Relaxed structures from a DFT study of Cr on Al's site in Al2O3 (R-3c)

They can include metastable forms and reference structures, such as a clean host or a free molecule. Learned potentials proposed many of the starting structures, and made any amorphous part.

A periodic cell (Al75CrO114, net moment 3 μB), relaxed in DD-r2SCAN (32.2% exact exchange):
190
Lattice="4.7188 10.8976 -4.2966 7.0782 -9.5354 -4.2966 -11.797 -1.3622 -4.2966" pbc="T T T"
O -0.725 -1.473 -11.814
O 1.635 0.111 -11.817
O -0.914 1.363 -11.816
Al -0.001 -0.001 -10.981
Al 0.001 -2.725 -10.503
Al -2.36 1.362 -10.504
Al 2.359 1.362 -10.508
O -1.637 -5.337 -9.666
O -3.805 -4.084 -9.665
O 0.913 -4.087 -9.666
O -1.636 -2.834 -9.667
O 3.081 -2.835 -9.669
O -3.994 -1.252 -9.669
O 0.722 -1.252 -9.669
O 5.441 -1.252 -9.668
O -1.446 -0.001 -9.668
O 3.273 0 -9.67
O -3.995 1.252 -9.667
O 0.722 1.252 -9.67
O 5.441 1.252 -9.669
O -1.637 2.835 -9.669
O 3.082 2.834 -9.67
O -3.805 4.085 -9.667
O 0.913 4.087 -9.669
O -1.638 5.339 -9.666
Al -4.721 -5.445 -8.827
Al 0 -5.449 -8.83
Al -2.359 -1.363 -8.831
Al 2.359 -1.363 -8.837
Al 7.078 -1.362 -8.831
Al -4.717 2.724 -8.829
Al -0.001 2.724 -8.837
Al 4.719 2.725 -8.837
Al -2.36 6.811 -8.83
Al -4.719 -8.17 -8.353
Al -2.36 -4.087 -8.355
Al 2.358 -4.087 -8.356
Al -4.716 0.001 -8.354
Al -0.003 0 -8.359
Al 4.72 -0.003 -8.359
Al 9.437 0 -8.355
Al -2.36 4.088 -8.356
Al 2.36 4.089 -8.359
Al -4.722 8.172 -8.353
O -0.914 -9.536 -7.52
O -3.082 -8.283 -7.52
O -5.444 -6.701 -7.515
O -0.723 -6.702 -7.52
O -3.274 -5.447 -7.517
O 1.445 -5.449 -7.519
O -5.443 -4.199 -7.517
O -0.723 -4.198 -7.519
O 3.992 -4.195 -7.518
O -3.079 -2.616 -7.518
O 1.634 -2.616 -7.52
O 6.354 -2.613 -7.519
O -5.615 -1.372 -7.521
O -0.914 -1.362 -7.52
O 3.805 -1.367 -7.526
O 8.523 -1.359 -7.518
O -3.081 -0.111 -7.519
O 1.636 -0.113 -7.528
O 6.354 -0.11 -7.52
O -5.434 1.475 -7.517
O -0.727 1.474 -7.526
O 3.998 1.474 -7.528
O 8.715 1.473 -7.519
O -3.271 2.726 -7.518
O 1.443 2.725 -7.528
O 6.166 2.723 -7.52
O -5.441 3.976 -7.518
O -0.723 3.979 -7.52
O 3.999 3.979 -7.526
O 8.714 3.976 -7.519
O -7.8 5.559 -7.517
O -3.083 5.559 -7.519
O 1.636 5.558 -7.52
O -5.632 6.809 -7.515
O -0.915 6.811 -7.519
O -3.084 8.063 -7.52
Al -7.079 -6.811 -6.682
Al -2.36 -6.811 -6.685
Al 2.359 -6.811 -6.682
Al -4.714 -2.729 -6.682
Al -0.003 -2.726 -6.682
Al 4.719 -2.724 -6.683
Al 9.438 -2.718 -6.682
Al -7.068 1.371 -6.675
Al -2.36 1.361 -6.683
Al 2.359 1.362 -6.714
Al 7.08 1.36 -6.682
Al -4.719 5.448 -6.682
Al 4.718 5.449 -6.683
Al 0 5.452 -6.682
Al -2.359 9.535 -6.685
Al 2.359 -9.534 -6.206
Al -4.72 -5.45 -6.206
Al 0 -5.449 -6.207
Al 4.715 -5.446 -6.206
Al -7.07 -1.36 -6.201
Al -2.361 -1.364 -6.208
Al 2.356 -1.374 -6.216
Al 7.079 -1.363 -6.208
Al -9.445 2.73 -6.201
Al -4.715 2.726 -6.206
Al -0.01 2.732 -6.216
Al 4.73 2.728 -6.216
Al -2.36 6.811 -6.207
Al 2.358 6.812 -6.208
Al 7.077 6.806 -6.206
O 3.082 -8.063 -5.369
O 0.914 -6.811 -5.372
O 5.629 -6.81 -5.37
O -1.637 -5.559 -5.372
O 3.081 -5.559 -5.37
O 7.795 -5.553 -5.359
O -8.715 -3.98 -5.37
O -3.997 -3.978 -5.37
O 0.722 -3.978 -5.37
O 5.439 -3.976 -5.369
O -6.164 -2.726 -5.369
O -1.447 -2.727 -5.373
O 3.271 -2.727 -5.371
O -8.715 -1.474 -5.373
O -3.994 -1.474 -5.368
O 0.722 -1.476 -5.372
O 5.445 -1.476 -5.371
O -6.347 0.111 -5.359
O -1.642 0.108 -5.371
O 3.109 0.092 -5.403
O 0.884 1.347 -5.403
O -8.523 1.363 -5.373
O -3.804 1.363 -5.369
O 5.635 1.363 -5.372
O -6.353 2.616 -5.37
O -1.639 2.616 -5.371
O 3.083 2.647 -5.403
O -3.996 4.198 -5.37
O 0.72 4.199 -5.372
O 5.444 4.197 -5.371
O -1.447 5.45 -5.37
O 3.274 5.454 -5.371
O 0.721 6.702 -5.373
O 5.441 6.699 -5.369
O 3.079 8.282 -5.368
O 0.912 9.536 -5.37
Al 4.718 -8.173 -4.533
Al -2.361 -4.087 -4.535
Al 2.357 -4.088 -4.533
Al -9.438 0 -4.54
Al -4.715 0 -4.531
Al -0.015 -0.013 -4.529
Al 4.737 -0.006 -4.529
Al -2.361 4.088 -4.533
Al 2.355 4.106 -4.529
Al 4.716 8.169 -4.531
Al 2.36 -6.812 -4.059
Al -4.72 -2.725 -4.058
Al -0.002 -2.728 -4.057
Al 4.717 -2.726 -4.058
Al -7.076 1.36 -4.056
Al -2.361 1.364 -4.058
Cr 2.359 1.362 -4.093
Al 4.72 5.448 -4.058
Al -0.003 5.451 -4.057
O 1.636 -5.342 -3.222
O -0.915 -4.088 -3.223
O 3.804 -4.088 -3.222
O -3.086 -2.837 -3.222
O 1.635 -2.844 -3.22
O -5.441 -1.253 -3.22
O -0.741 -1.263 -3.224
O 3.996 -1.253 -3.224
O 1.407 -0.055 -3.201
O -3.274 0.001 -3.221
O 4.062 1.246 -3.201
O -5.441 1.253 -3.219
O -0.724 1.252 -3.224
O -3.084 2.835 -3.222
O 1.608 2.895 -3.201
O -0.921 4.092 -3.22
O 3.805 4.087 -3.224
O 1.636 5.358 -3.224
Al -2.366 -1.365 -2.385
Al 2.361 -1.376 -2.378
Al -0.013 2.729 -2.378
Al -0.003 -0.009 -1.905
O 0.91 -1.37 -1.062
O -1.639 -0.111 -1.073
O 0.721 1.473 -1.076

A periodic cell (Al75CrO114, charge -1, net moment 4 μB), relaxed in DD-r2SCAN (32.2% exact exchange):
190
Lattice="4.7188 10.8976 -4.2966 7.0782 -9.5354 -4.2966 -11.797 -1.3622 -4.2966" pbc="T T T"
O -0.729 -1.473 -11.805
O 1.634 0.113 -11.817
O -0.912 1.365 -11.819
Al -0.001 0.001 -10.979
Al 0.006 -2.723 -10.5
Al -2.357 1.364 -10.504
Al 2.358 1.363 -10.512
O -1.637 -5.33 -9.662
O -3.806 -4.073 -9.655
O 0.913 -4.09 -9.665
O -1.632 -2.829 -9.665
O 3.079 -2.838 -9.675
O 0.724 -1.252 -9.67
O -3.989 -1.249 -9.671
O 5.443 -1.25 -9.676
O -1.444 0.002 -9.669
O 3.274 0 -9.681
O -3.988 1.255 -9.666
O 0.721 1.252 -9.675
O 5.443 1.253 -9.678
O -1.635 2.836 -9.668
O 3.081 2.836 -9.68
O -3.802 4.084 -9.667
O 0.912 4.086 -9.669
O -1.639 5.34 -9.664
Al -0.001 -5.45 -8.831
Al -4.726 -5.435 -8.82
Al -2.356 -1.358 -8.828
Al 2.363 -1.36 -8.836
Al 7.074 -1.36 -8.83
Al -4.716 2.722 -8.829
Al 0.004 2.722 -8.828
Al 4.717 2.724 -8.841
Al -2.363 6.811 -8.831
Al -4.716 -8.163 -8.357
Al -2.358 -4.086 -8.354
Al 2.358 -4.086 -8.357
Al -4.721 -0.005 -8.353
Al 0.008 0.003 -8.351
Al 4.714 0.001 -8.358
Al 9.438 0.005 -8.354
Al -2.356 4.086 -8.355
Al 2.362 4.078 -8.352
Al -4.73 8.171 -8.355
O 3.813 -1.389 -7.56
O 4.007 1.483 -7.551
O 4.02 3.999 -7.564
O -0.916 -9.537 -7.525
O -3.082 -8.282 -7.522
O -5.447 -6.699 -7.507
O -0.723 -6.702 -7.523
O -3.273 -5.442 -7.511
O 1.446 -5.45 -7.522
O -5.445 -4.2 -7.515
O -0.721 -4.198 -7.521
O 3.988 -4.196 -7.519
O -3.074 -2.616 -7.516
O 1.633 -2.619 -7.525
O 6.356 -2.61 -7.52
O -5.598 -1.386 -7.524
O -0.912 -1.361 -7.52
O 8.52 -1.344 -7.514
O -3.08 -0.111 -7.518
O 1.642 -0.112 -7.533
O 6.352 -0.107 -7.521
O -5.425 1.479 -7.515
O -0.733 1.473 -7.531
O 8.715 1.477 -7.519
O -3.267 2.727 -7.517
O 1.438 2.718 -7.533
O 6.176 2.725 -7.526
O -5.439 3.977 -7.52
O -0.725 3.978 -7.521
O 8.717 3.978 -7.52
O -7.794 5.562 -7.513
O -3.084 5.557 -7.52
O 1.636 5.553 -7.521
O -5.63 6.806 -7.506
O -0.919 6.808 -7.521
O -3.086 8.062 -7.524
Al -7.079 -6.81 -6.681
Al -2.361 -6.81 -6.683
Al 2.36 -6.81 -6.685
Al -4.711 -2.73 -6.683
Al 0 -2.726 -6.68
Al 4.719 -2.722 -6.687
Al 9.44 -2.699 -6.681
Al -7.069 1.372 -6.68
Al -2.355 1.361 -6.681
Al 7.079 1.363 -6.68
Al -4.718 5.446 -6.682
Al -0.002 5.447 -6.679
Al 4.717 5.449 -6.687
Al -2.36 9.535 -6.687
Al 2.382 1.365 -6.643
Al 2.357 -9.531 -6.208
Al -4.721 -5.452 -6.204
Al -0.001 -5.451 -6.208
Al 4.715 -5.442 -6.208
Al -7.065 -1.356 -6.211
Al -2.357 -1.364 -6.204
Al 2.364 -1.368 -6.224
Al 7.076 -1.358 -6.204
Al -4.712 2.724 -6.208
Al 0.005 2.719 -6.208
Al 4.73 2.737 -6.229
Al -9.463 2.753 -6.211
Al -2.361 6.811 -6.208
Al 2.356 6.807 -6.204
Al 7.074 6.799 -6.209
O 3.162 0.057 -5.487
O 3.105 2.711 -5.491
O 3.086 -8.063 -5.371
O 0.92 -6.814 -5.382
O 5.628 -6.806 -5.369
O -1.64 -5.559 -5.378
O 3.082 -5.56 -5.371
O -8.718 -3.987 -5.37
O -3.999 -3.98 -5.37
O 0.72 -3.986 -5.371
O 5.438 -3.974 -5.368
O -6.165 -2.726 -5.369
O -1.451 -2.735 -5.378
O 3.27 -2.734 -5.377
O -8.72 -1.478 -5.376
O -3.991 -1.476 -5.364
O 0.718 -1.489 -5.38
O 5.448 -1.478 -5.371
O -1.639 0.107 -5.369
O 0.875 1.345 -5.399
O -8.525 1.369 -5.378
O -3.801 1.363 -5.369
O 5.645 1.37 -5.377
O -6.35 2.617 -5.371
O -1.638 2.618 -5.371
O -3.995 4.196 -5.371
O 0.714 4.209 -5.378
O 5.455 4.203 -5.379
O -1.451 5.454 -5.371
O 3.277 5.459 -5.372
O 0.715 6.709 -5.378
O 5.442 6.697 -5.368
O 3.071 8.277 -5.359
O 0.908 9.538 -5.371
O 7.786 -5.536 -5.331
O -6.339 0.112 -5.345
Al -9.439 0.001 -4.551
Al 4.722 -8.172 -4.534
Al -2.362 -4.092 -4.533
Al 2.355 -4.089 -4.533
Al -4.712 0 -4.529
Al 0.007 -0.014 -4.523
Al 4.709 0.009 -4.545
Al -2.357 4.09 -4.532
Al 2.361 4.075 -4.542
Al 4.71 8.16 -4.522
Al 2.362 -6.813 -4.062
Al -4.724 -2.728 -4.06
Al -0.008 -2.724 -4.054
Al 4.713 -2.719 -4.063
Al -7.076 1.358 -4.063
Al -2.352 1.361 -4.058
Al 4.717 5.444 -4.064
Al 0.011 5.452 -4.053
Cr 2.348 1.356 -3.973
O 1.64 -5.349 -3.223
O -0.919 -4.089 -3.224
O 3.807 -4.089 -3.223
O 1.63 -2.869 -3.217
O -3.097 -2.846 -3.219
O -5.44 -1.255 -3.221
O -0.792 -1.288 -3.23
O 3.989 -1.257 -3.226
O 1.323 -0.187 -3.174
O -3.28 0.003 -3.219
O 4.126 1.237 -3.178
O -5.441 1.255 -3.218
O -0.726 1.252 -3.218
O -3.084 2.833 -3.223
O 1.56 3.029 -3.178
O -0.934 4.104 -3.217
O 3.812 4.091 -3.227
O 1.643 5.416 -3.229
Al -2.382 -1.373 -2.384
Al 2.352 -1.394 -2.379
Al -0.012 2.738 -2.383
Al -0.005 -0.034 -1.907
O -1.642 -0.114 -1.068
O 0.722 1.473 -1.084
O 0.9 -1.389 -1.03

A periodic cell (Al75CrO114, charge +1, net moment 2 μB), relaxed in r2SCAN:
190
Lattice="4.7594 10.9914 -4.332 7.1392 -9.6175 -4.332 -11.8986 -1.3739 -4.332" pbc="T T T"
O -0.728 -1.485 -11.917
O 1.651 0.112 -11.916
O -0.922 1.373 -11.913
Al -0.001 -0.001 -11.073
Al 0 -2.747 -10.587
Al -2.382 1.373 -10.585
Al 2.379 1.374 -10.589
O -3.836 -4.126 -9.75
O -1.645 -5.377 -9.744
O 0.923 -4.119 -9.745
O -1.652 -2.857 -9.748
O 3.11 -2.859 -9.745
O -4.037 -1.264 -9.745
O 0.728 -1.262 -9.748
O 5.488 -1.264 -9.746
O -1.459 0 -9.746
O 3.301 0.001 -9.747
O -4.035 1.26 -9.745
O 0.729 1.262 -9.747
O 5.487 1.261 -9.748
O -1.651 2.857 -9.745
O 3.108 2.858 -9.747
O -3.837 4.119 -9.745
O 0.923 4.121 -9.748
O -1.65 5.382 -9.745
Al -4.759 -5.497 -8.906
Al 0.004 -5.489 -8.899
Al -2.383 -1.374 -8.908
Al 2.379 -1.375 -8.915
Al 7.14 -1.376 -8.908
Al -4.759 2.749 -8.904
Al -0.001 2.748 -8.915
Al 4.76 2.748 -8.915
Al -2.377 6.862 -8.899
Al -4.761 -8.245 -8.412
Al -2.381 -4.12 -8.421
Al 2.38 -4.122 -8.421
Al -4.757 0.006 -8.42
Al -0.007 -0.002 -8.427
Al 4.764 -0.005 -8.427
Al 9.517 -0.002 -8.421
Al -2.38 4.121 -8.421
Al 2.381 4.129 -8.427
Al -4.758 8.243 -8.412
O -0.923 -9.618 -7.584
O -3.109 -8.356 -7.584
O -5.488 -6.759 -7.582
O -0.73 -6.758 -7.581
O -3.302 -5.497 -7.585
O 1.457 -5.494 -7.579
O -5.489 -4.233 -7.581
O -0.731 -4.233 -7.579
O 4.03 -4.232 -7.579
O -3.112 -2.636 -7.583
O 1.647 -2.635 -7.579
O 6.41 -2.638 -7.581
O -5.691 -1.369 -7.577
O -0.923 -1.373 -7.579
O 3.834 -1.371 -7.575
O 8.597 -1.377 -7.583
O -3.111 -0.111 -7.581
O 1.647 -0.113 -7.582
O 6.409 -0.113 -7.579
O -5.492 1.487 -7.578
O -0.725 1.486 -7.575
O 4.033 1.483 -7.582
O 8.79 1.483 -7.579
O -3.301 2.747 -7.579
O 6.217 2.744 -7.579
O 1.458 2.751 -7.582
O -5.488 4.01 -7.579
O -0.726 4.013 -7.579
O 4.028 4.006 -7.575
O 8.788 4.009 -7.579
O -7.869 5.607 -7.581
O -3.108 5.606 -7.579
O 1.652 5.607 -7.579
O -5.681 6.87 -7.582
O -0.921 6.871 -7.579
O -3.108 8.133 -7.581
Al 2.379 1.374 -6.798
Al -7.139 -6.871 -6.738
Al -2.38 -6.869 -6.741
Al 2.377 -6.87 -6.738
Al -4.756 -2.753 -6.739
Al -0.008 -2.75 -6.741
Al 4.761 -2.75 -6.742
Al 9.521 -2.742 -6.739
Al -7.127 1.406 -6.72
Al -2.383 1.373 -6.742
Al 7.144 1.368 -6.741
Al -4.759 5.497 -6.738
Al 0.002 5.503 -6.741
Al 4.76 5.498 -6.742
Al -2.379 9.617 -6.741
Al 2.379 -9.618 -6.255
Al -4.759 -5.496 -6.255
Al 0 -5.494 -6.253
Al 4.751 -5.493 -6.254
Al -2.387 -1.377 -6.261
Al 2.37 -1.394 -6.27
Al 7.144 -1.378 -6.261
Al 4.781 2.75 -6.27
Al -4.753 2.753 -6.254
Al -0.013 2.766 -6.27
Al -2.379 6.868 -6.253
Al 2.38 6.876 -6.261
Al 7.14 6.861 -6.254
Al -7.124 -1.393 -6.233
Al -9.511 2.771 -6.233
O 3.105 -8.132 -5.413
O 0.92 -6.869 -5.413
O 5.677 -6.872 -5.414
O -1.65 -5.607 -5.414
O 3.106 -5.607 -5.413
O 7.87 -5.614 -5.422
O -8.787 -4.013 -5.414
O -4.029 -4.011 -5.416
O 0.729 -4.006 -5.413
O 5.488 -4.013 -5.414
O -6.215 -2.757 -5.412
O -1.457 -2.743 -5.413
O 3.301 -2.745 -5.412
O -8.784 -1.483 -5.423
O -4.036 -1.485 -5.418
O 0.733 -1.476 -5.406
O 5.494 -1.493 -5.418
O -6.418 0.113 -5.422
O -1.661 0.11 -5.418
O 3.124 0.112 -5.426
O -8.603 1.378 -5.423
O -3.84 1.375 -5.414
O 0.915 1.36 -5.425
O 5.67 1.373 -5.406
O -6.41 2.64 -5.414
O -1.649 2.635 -5.412
O 3.099 2.649 -5.425
O -4.029 4.235 -5.413
O 0.735 4.225 -5.406
O 5.485 4.232 -5.412
O -1.454 5.493 -5.413
O 3.305 5.504 -5.418
O 0.732 6.754 -5.413
O 5.49 6.759 -5.414
O 3.111 8.359 -5.418
O 0.92 9.616 -5.416
Al 4.751 -8.243 -4.567
Al -2.379 -4.12 -4.576
Al 2.38 -4.123 -4.572
Al -9.519 0 -4.572
Al -4.761 0 -4.574
Al -0.038 -0.015 -4.578
Al 4.791 -0.026 -4.578
Al -2.381 4.122 -4.572
Al 2.385 4.162 -4.578
Al 4.759 8.244 -4.574
Al 2.379 -6.87 -4.089
Al 0.003 -2.754 -4.088
Al 4.761 -2.758 -4.09
Al -4.758 -2.749 -4.089
Al -7.14 1.376 -4.08
Al -2.39 1.377 -4.09
Cr 2.379 1.374 -4.11
Al -0.007 5.495 -4.088
Al 4.767 5.502 -4.09
O -3.107 -2.858 -3.251
O -5.49 -1.262 -3.253
O 4.035 -1.254 -3.253
O -5.49 1.262 -3.25
O -0.725 1.253 -3.253
O 3.827 4.122 -3.253
O 1.65 -5.385 -3.247
O -0.921 -4.121 -3.249
O 3.837 -4.123 -3.247
O 1.654 -2.858 -3.246
O -0.72 -1.257 -3.245
O -3.302 0 -3.249
O 1.483 -0.005 -3.25
O 4.021 1.287 -3.25
O 1.633 2.839 -3.25
O -3.11 2.859 -3.247
O -0.923 4.118 -3.246
O 1.65 5.373 -3.245
Al -2.387 -1.375 -2.407
Al 2.401 -1.401 -2.388
Al -0.035 2.742 -2.388
Al -0.024 -0.005 -1.901
O 0.926 -1.369 -1.09
O -1.66 -0.11 -1.08
O 0.728 1.479 -1.091

A periodic cell (Al75CrO114, net moment 3 μB), relaxed in r2SCAN:
190
Lattice="4.7594 10.9914 -4.332 7.1392 -9.6175 -4.332 -11.8986 -1.3739 -4.332" pbc="T T T"
O -0.731 -1.486 -11.911
O 1.65 0.112 -11.914
O -0.922 1.375 -11.914
Al -0.001 -0.001 -11.074
Al 0.001 -2.749 -10.587
Al -2.38 1.374 -10.588
Al 2.379 1.374 -10.593
O -1.651 -5.383 -9.745
O -3.838 -4.119 -9.744
O 0.921 -4.123 -9.745
O -1.65 -2.859 -9.746
O 3.108 -2.86 -9.748
O -4.029 -1.262 -9.748
O 0.728 -1.263 -9.749
O 5.488 -1.263 -9.748
O -1.459 0 -9.748
O 3.301 0 -9.75
O -4.029 1.263 -9.746
O 0.729 1.262 -9.75
O 5.488 1.262 -9.749
O -1.651 2.86 -9.748
O 3.108 2.859 -9.75
O -3.838 4.121 -9.746
O 0.921 4.122 -9.749
O -1.652 5.385 -9.745
Al -4.762 -5.492 -8.902
Al 0 -5.496 -8.905
Al -2.38 -1.375 -8.906
Al 2.379 -1.374 -8.912
Al 7.139 -1.374 -8.906
Al -4.758 2.747 -8.904
Al -0.001 2.748 -8.912
Al 4.759 2.748 -8.912
Al -2.38 6.869 -8.905
Al -4.759 -8.241 -8.42
Al -2.38 -4.123 -8.422
Al 2.378 -4.123 -8.422
Al -4.757 0.001 -8.42
Al -0.003 0 -8.425
Al 4.76 -0.002 -8.425
Al 9.519 0 -8.422
Al -2.38 4.123 -8.422
Al 2.38 4.124 -8.425
Al -4.763 8.242 -8.42
O -0.923 -9.619 -7.582
O -3.108 -8.355 -7.582
O -5.491 -6.758 -7.577
O -0.729 -6.759 -7.582
O -3.302 -5.494 -7.579
O 1.458 -5.496 -7.58
O -5.49 -4.235 -7.579
O -0.729 -4.234 -7.581
O 4.027 -4.232 -7.58
O -3.106 -2.638 -7.58
O 1.648 -2.638 -7.582
O 6.409 -2.635 -7.581
O -5.665 -1.383 -7.582
O -0.922 -1.374 -7.581
O 3.837 -1.379 -7.587
O 8.596 -1.371 -7.58
O -3.107 -0.112 -7.581
O 1.65 -0.114 -7.589
O 6.409 -0.111 -7.581
O -5.481 1.488 -7.578
O -0.733 1.487 -7.587
O 4.032 1.486 -7.589
O 8.79 1.486 -7.581
O -3.299 2.749 -7.58
O 1.455 2.749 -7.589
O 6.219 2.746 -7.582
O -5.488 4.011 -7.58
O -0.729 4.013 -7.582
O 4.034 4.012 -7.587
O 8.789 4.01 -7.58
O -7.867 5.607 -7.579
O -3.109 5.607 -7.58
O 1.65 5.606 -7.581
O -5.681 6.868 -7.577
O -0.923 6.87 -7.581
O -3.11 8.132 -7.582
Al 2.379 1.374 -6.767
Al -7.14 -6.87 -6.739
Al -2.38 -6.869 -6.742
Al 2.379 -6.869 -6.739
Al -4.755 -2.752 -6.739
Al -0.004 -2.75 -6.739
Al 4.759 -2.748 -6.74
Al 9.519 -2.742 -6.739
Al -7.131 1.383 -6.733
Al -2.38 1.373 -6.74
Al 7.142 1.372 -6.739
Al -4.76 5.495 -6.739
Al 0 5.499 -6.739
Al 4.758 5.496 -6.74
Al -2.38 9.617 -6.742
Al 2.379 -9.616 -6.255
Al -4.761 -5.497 -6.255
Al 0 -5.496 -6.256
Al 4.756 -5.493 -6.255
Al -2.381 -1.375 -6.256
Al 2.375 -1.387 -6.266
Al 7.14 -1.374 -6.256
Al -4.756 2.749 -6.255
Al -0.01 2.757 -6.266
Al 4.772 2.751 -6.266
Al -2.381 6.87 -6.256
Al 2.379 6.871 -6.256
Al 7.138 6.865 -6.255
Al -7.131 -1.372 -6.25
Al -9.525 2.754 -6.25
O 3.109 -8.132 -5.413
O 0.922 -6.87 -5.416
O 5.678 -6.868 -5.414
O -1.651 -5.607 -5.416
O 3.107 -5.607 -5.414
O 7.862 -5.601 -5.403
O -8.79 -4.014 -5.414
O -4.031 -4.012 -5.415
O 0.728 -4.013 -5.414
O 5.486 -4.01 -5.413
O -1.459 -2.75 -5.416
O 3.3 -2.751 -5.416
O -6.217 -2.749 -5.413
O -8.79 -1.487 -5.417
O -4.029 -1.487 -5.412
O 0.728 -1.488 -5.416
O 5.491 -1.488 -5.415
O -6.403 0.112 -5.403
O -1.655 0.11 -5.415
O 3.136 0.092 -5.449
O -8.596 1.375 -5.417
O -3.837 1.375 -5.413
O 0.891 1.359 -5.449
O 5.683 1.375 -5.416
O -6.408 2.638 -5.414
O -1.653 2.639 -5.416
O 3.111 2.67 -5.449
O -4.031 4.234 -5.414
O 0.726 4.235 -5.416
O 5.491 4.233 -5.416
O -1.46 5.497 -5.414
O 3.302 5.5 -5.415
O 0.727 6.76 -5.416
O 5.488 6.756 -5.413
O 3.106 8.354 -5.412
O 0.92 9.618 -5.415
Al 4.759 -8.244 -4.573
Al -2.381 -4.122 -4.574
Al 2.378 -4.124 -4.572
Al -9.519 0 -4.58
Al -4.756 0 -4.57
Al -0.012 -0.012 -4.568
Al 4.774 -0.005 -4.568
Al -2.381 4.123 -4.572
Al 2.375 4.137 -4.568
Al 4.757 8.24 -4.57
Al 2.38 -6.871 -4.09
Al -0.001 -2.751 -4.088
Al -4.761 -2.748 -4.09
Al 4.758 -2.749 -4.09
Al -7.137 1.372 -4.088
Al -2.381 1.375 -4.09
Cr 2.379 1.374 -4.126
Al -0.003 5.498 -4.088
Al 4.761 5.495 -4.09
O 4.03 -1.263 -3.251
O -0.73 1.262 -3.251
O 3.837 4.122 -3.251
O 1.65 -5.388 -3.248
O -0.923 -4.124 -3.249
O 3.837 -4.123 -3.248
O -3.112 -2.862 -3.248
O 1.649 -2.868 -3.246
O -5.488 -1.264 -3.247
O -0.746 -1.273 -3.25
O 1.419 -0.056 -3.229
O -3.303 0.001 -3.247
O -5.488 1.264 -3.245
O 4.097 1.257 -3.229
O -3.11 2.86 -3.248
O 1.622 2.92 -3.229
O -0.929 4.127 -3.246
O 1.649 5.403 -3.25
Al -2.386 -1.377 -2.407
Al 2.383 -1.387 -2.401
Al -0.013 2.751 -2.401
Al -0.003 -0.009 -1.918
O 0.918 -1.382 -1.071
O -1.653 -0.112 -1.081
O 0.727 1.486 -1.086
